Relaxed surfaces of Na2Sn2Cl3Br3 (R3)

Miller indices refer to the conventional cell with roughly a = 7.4 Å, c = 19.1 Å. A slab's termination, or an adsorbate's site, needn't be the most stable one. Unless it was free, the lattice is the bulk crystal's, which may come from another functional.

A (01-12) slab (9 Br, 9 Cl, 6 Na and 6 Sn atoms), relaxed in r2SCAN+rVV10 with the first 10 atoms held:
30
Lattice="7.4407 0 0 0 7.6859 0 0 0 28.5986" pbc="T T F"
Cl 4.924 3.815 12.818
Br 6.176 7.657 12.753
Na 0 4.913 13.021
Na 3.72 1.326 13.194
Br 2.153 6.797 14.029
Cl 1.644 2.97 14.072
Sn 0 0.438 15.185
Sn 3.72 4.24 15.158
Cl 4.593 1.805 15.801
Br 6.553 5.572 15.845
Br 2.594 3.595 7.293
Cl 1.194 7.379 7.478
Na 3.643 0.815 7.827
Na 0.091 4.863 7.805
Br 5.894 2.658 8.605
Cl 5.379 6.501 8.555
Sn 3.721 4.059 9.738
Sn 0.01 0.101 9.759
Cl 0.874 5.344 10.423
Br 2.761 1.533 10.503
Br 2.473 4.106 18.124
Cl 1.118 0.347 18.255
Na 3.722 1.293 18.411
Na 7.433 5.424 18.563
Br 5.88 3.16 19.265
Cl 5.376 7.041 19.4
Sn 3.73 4.402 20.52
Sn 7.436 0.577 20.571
Cl 0.933 5.936 21.109
Br 2.871 1.939 21.256

A (01-12) slab (9 Br, 9 Cl, 6 Na and 6 Sn atoms), relaxed in r2SCAN+rVV10 with the first 16 atoms held:
30
Lattice="7.4407 0 0 0 7.6859 0 0 0 30.8773" pbc="T T F"
Br 2.153 6.797 11.624
Cl 1.644 2.97 11.667
Sn 0 0.438 12.781
Sn 3.72 4.24 12.753
Cl 4.593 1.805 13.396
Br 6.553 5.572 13.441
Br 2.455 4.055 15.692
Cl 1.204 0.214 15.757
Na 3.72 1.311 15.96
Na 0 5.41 16.132
Br 5.873 3.195 16.967
Cl 5.364 7.055 17.01
Sn 0 0.638 18.097
Sn 3.72 4.522 18.124
Cl 0.873 5.889 18.739
Br 2.832 1.971 18.784
Sn 7.349 7.609 7.642
Br 2.122 1.219 8.075
Cl 0.786 5.367 8.098
Br 6.192 0.044 10.232
Cl 4.875 3.839 10.456
Na 3.597 1.393 10.583
Na 7.413 4.834 10.634
Cl 4.831 4.274 20.896
Na 7.213 5.336 21.1
Br 5.948 0.405 21.247
Na 3.523 2.059 21.48
Cl 1.113 3.202 22.241
Br 1.971 7.318 22.534
Sn 0.009 1.213 23.3

A (2-1-16) slab (15 Br, 15 Cl, 10 Na and 10 Sn atoms), relaxed in r2SCAN+rVV10 with the first 20 atoms held:
50
Lattice="10.6975 0 0 -5.1754 11.8028 0 0 0 27.4947" pbc="T T F"
Cl 4.145 1.54 11.749
Cl 0.644 10.15 11.964
Cl 2.931 5.767 12.25
Sn -0.032 7.022 12.303
Sn 5.287 7.009 12.341
Na -1.982 10.858 12.59
Br -4.663 11.79 12.61
Br -1.248 4.572 12.807
Na 3.183 10.777 12.824
Br -2.483 8.102 13.052
Cl 4.145 8.576 14.169
Cl 5.819 5.383 14.384
Cl 8.106 1 14.671
Sn 5.143 2.255 14.724
Sn -0.235 2.242 14.761
Na 3.193 6.091 15.01
Br 0.512 7.023 15.03
Na -2.339 6.01 15.244
Br -1.248 11.608 15.227
Br 2.693 3.335 15.472
Cl 8.693 3.392 7.456
Sn 0.254 4.547 7.577
Sn 5.484 4.783 7.707
Br 4.279 2.409 7.862
Br 3.215 6.006 8.41
Cl -0.733 6.222 9.168
Cl 0.778 3.062 9.614
Cl -2.23 10.604 9.846
Sn 5.381 11.694 9.966
Sn 0.029 11.773 9.955
Na 8.846 3.825 10.146
Br 6.127 4.599 10.345
Br 4.174 9.317 10.345
Na 3.249 3.773 10.409
Br 8.212 1.116 10.768
Cl -1.33 3.789 16.541
Cl 0.257 0.669 16.901
Cl -2.741 7.968 17.148
Sn 5.145 9.257 17.125
Sn -0.371 9.289 17.233
Na 8.294 1.401 17.377
Br 5.631 2.395 17.427
Na 2.864 1.221 17.518
Br 4.13 6.772 17.646
Br 2.578 10.372 17.703
Cl -1.507 10.883 18.975
Cl 0.079 7.775 19.399
Na 2.713 8.244 19.602
Na -2.56 8.527 19.787
Br 5.446 9.4 19.933

A (11-26) slab (15 Br, 15 Cl, 10 Na and 10 Sn atoms), relaxed in r2SCAN+rVV10 with the first 20 atoms held:
50
Lattice="10.6975 0 0 -5.1754 11.8028 0 0 0 27.5158" pbc="T T F"
Cl -1.551 10.769 12.041
Na 3.876 1.7 12.25
Cl -0.337 7.374 12.256
Na 9.409 1.78 12.485
Cl 1.337 2.723 12.543
Sn 0.805 9.735 12.734
Br 3.733 8.435 12.845
Sn 6.183 9.747 12.771
Br 6.728 1.033 13.042
Br 4.968 4.333 13.287
Cl -1.551 3.733 14.461
Cl 10.36 0.338 14.677
Na -1.299 6.466 14.671
Na 4.234 6.547 14.905
Cl 6.86 7.49 14.963
Sn 0.805 2.698 15.154
Sn 6.183 2.711 15.191
Br 3.733 1.399 15.265
Br 1.552 5.8 15.462
Br -0.207 9.1 15.708
Cl 6.305 4.83 7.63
Na 3.64 4.003 7.762
Na -1.777 4.287 7.819
Br 0.948 3.225 8.226
Br -0.363 6.712 8.376
Cl 3.49 6.151 9.423
Cl 4.657 2.668 9.845
Na 3.832 8.839 10.001
Na -1.263 8.828 10.073
Cl 1.307 9.823 10.177
Sn 5.799 4.966 10.271
Sn 0.681 5.066 10.338
Br 8.803 3.959 10.644
Br 6.727 8.078 10.558
Br 5.122 11.371 10.847
Cl 3.994 8.508 16.78
Cl 5.245 5.144 17.087
Na 4.344 11.193 17.078
Cl 7.04 0.447 17.221
Na -0.778 11.366 17.345
Sn 6.299 7.419 17.508
Sn 0.9 7.443 17.564
Br -3.483 10.654 17.61
Br -1.439 6.097 17.702
Br -0.217 2.086 18.281
Cl 4.326 1.612 19.16
Cl 0.368 10.138 19.581
Sn 1.051 0.308 19.805
Sn 6.565 0.623 19.763
Br 4.345 10.644 20.019

A (11-20) slab (9 Br, 9 Cl, 6 Na and 6 Sn atoms), relaxed in r2SCAN+rVV10 with the first 12 atoms held:
30
Lattice="7.6859 0 0 0.4826 10.6866 0 0 0 26.4901" pbc="T T F"
Cl 2.97 9.543 11.13
Br 6.797 9.5 11.639
Br 3.572 2.881 11.942
Br 1.488 5.973 12.319
Na 0.828 3.149 13.207
Sn 4.039 5.313 13.207
Na 1.326 8.665 13.207
Sn 4.24 10.629 13.207
Cl 1.322 0.585 14.08
Cl 3.815 8.289 14.411
Cl 6.572 4.199 14.851
Br 2.713 4.156 15.36
Cl 6.501 4.11 7.481
Br 7.617 8.128 8.178
Br 4.939 0.455 8.516
Na 4.917 3.15 9.446
Sn 7.771 5.116 9.372
Sn 7.927 10.547 9.373
Na 4.962 8.432 9.593
Cl 5.464 5.846 10.341
Cl 7.342 2.868 10.746
Br 7.556 8.164 15.562
Br 4.924 0.543 16.174
Na 4.995 8.331 16.903
Na 4.85 3.247 16.971
Sn 7.69 5.183 16.986
Sn 7.92 10.518 17.038
Cl 5.304 5.794 17.766
Cl 7.326 2.873 18.064
Br 6.751 9.337 19.078

A (10-14) slab (9 Br, 9 Cl, 6 Na and 6 Sn atoms), relaxed in r2SCAN+rVV10 with the first 10 atoms held:
30
Lattice="7.4407 0 0 0 10.6975 0 0 0 25.6081" pbc="T T F"
Sn 3.72 5.143 11.249
Sn 3.72 10.463 11.288
Br 2.455 2.693 11.606
Cl 4.924 8.106 11.607
Br 5.873 3.928 12.522
Cl 1.644 9.32 12.508
Cl 4.593 0.297 13.75
Br 2.832 5.687 13.827
Na 3.72 8.369 14.111
Na 3.72 2.836 14.359
Sn 7.271 0.017 7.649
Sn 0.227 5.488 7.589
Cl 1.337 3.233 7.853
Br 5.905 8.436 7.929
Cl 5.56 4.504 8.525
Br 2.049 9.531 8.498
Cl 0.925 5.998 10.033
Br 6.637 0.65 10.224
Na 0.02 3.356 10.247
Na 7.409 8.475 10.53
Sn 0.087 10.345 15.1
Sn 7.41 4.798 15.188
Br 6.337 7.76 15.204
Cl 1.288 2.44 15.572
Cl 5.361 3.686 16.338
Br 2.268 9.317 16.405
Cl 0.722 5.268 17.725
Na 0.194 7.894 17.73
Br 6.457 10.617 17.696
Na 7.307 2.622 17.86

A (02-21) slab (12 Br, 12 Cl, 8 Na and 8 Sn atoms), relaxed in r2SCAN+rVV10 with the first 15 atoms held:
40
Lattice="7.4407 0 0 -3.7203 12.9262 0 0 0 28.1719" pbc="T T F"
Na 3.72 4.789 12.227
Cl 1.644 6.649 12.347
Br 6.176 3.373 12.386
Sn 3.72 8.254 12.811
Br -0.888 9.752 12.886
Na 0 0.985 13.764
Br 2.153 3.117 13.903
Cl 1.204 12.828 14.033
Sn 0 4.803 14.408
Cl 4.593 6.303 14.403
Na 0 10.717 15.404
Cl -2.077 12.577 15.524
Br 2.455 9.301 15.563
Sn 3.72 1.256 15.988
Br 6.553 2.753 16.063
Cl 0.917 1.081 7.536
Na 3.381 1.741 8.031
Na 3.811 11.808 9.03
Cl 5.284 0.423 9.117
Br -1.146 10.426 9.103
Sn 0.018 2.484 9.599
Br 2.494 3.753 9.722
Br 2.197 10.059 10.643
Na -0.09 8.046 10.738
Cl 4.882 6.936 10.886
Cl 0.875 0.591 11.083
Sn 0.089 11.786 11.152
Na 3.727 6.88 16.97
Br -1.634 9.02 17.01
Cl 1.055 6.124 17.22
Sn 3.685 10.741 17.488
Cl 0.943 12.262 17.477
Na 0.128 3.832 18.621
Br 2.628 2.471 18.742
Cl 5.205 5.378 18.752
Sn 0.303 7.442 19.298
Br 2.851 8.683 19.327
Br 6.1 2.05 20.268
Sn 4.147 3.786 20.521
Cl 1.104 5.524 20.667

A (11-23) slab (12 Br, 12 Cl, 8 Na and 8 Sn atoms), relaxed in r2SCAN+rVV10 with the first 12 atoms held:
40
Lattice="7.6859 0 0 3.6017 12.3742 0 0 0 27.8908" pbc="T T F"
Na 4.927 11.988 12.08
Sn 4.039 7.773 12.27
Br 9.174 8.288 13.249
Br 6.797 0.667 13.51
Na 4.913 3.044 13.531
Cl 2.97 1.108 13.769
Br 7.657 4.301 13.836
Sn 7.842 11.14 13.852
Cl 5.407 10.075 14.055
Cl 3.815 5.402 14.435
Na 9.012 6.325 15.293
Sn 8.123 2.11 15.483
Br 3.629 3.415 7.306
Cl 7.481 4.551 8.051
Na 5.003 5.463 8.684
Sn 4.18 1.644 9.161
Br 1.674 1.772 10.111
Br 2.637 6.377 10.12
Sn 7.981 4.63 10.473
Cl 6.53 6.947 10.459
Na 8.552 8.803 10.471
Br 3.668 9.862 10.562
Cl 5.096 3.467 10.784
Cl 7.478 11.141 11.268
Br 6.529 7.306 16.277
Br 5.721 2.663 16.76
Cl 2.939 7.909 16.806
Na 4.905 9.791 16.801
Sn 4.356 5.75 16.963
Cl 1.672 4.372 17.144
Br 7.637 10.839 17.082
Cl 3.589 11.974 17.95
Na 5.032 0.505 18.82
Sn 8.061 8.866 18.927
Na 8.035 3.12 18.995
Br 5.48 9.043 19.668
Br 2.531 1.46 19.86
Sn 4.174 12.019 20.449
Cl 8.879 10.661 20.515
Cl 6.636 1.672 20.678
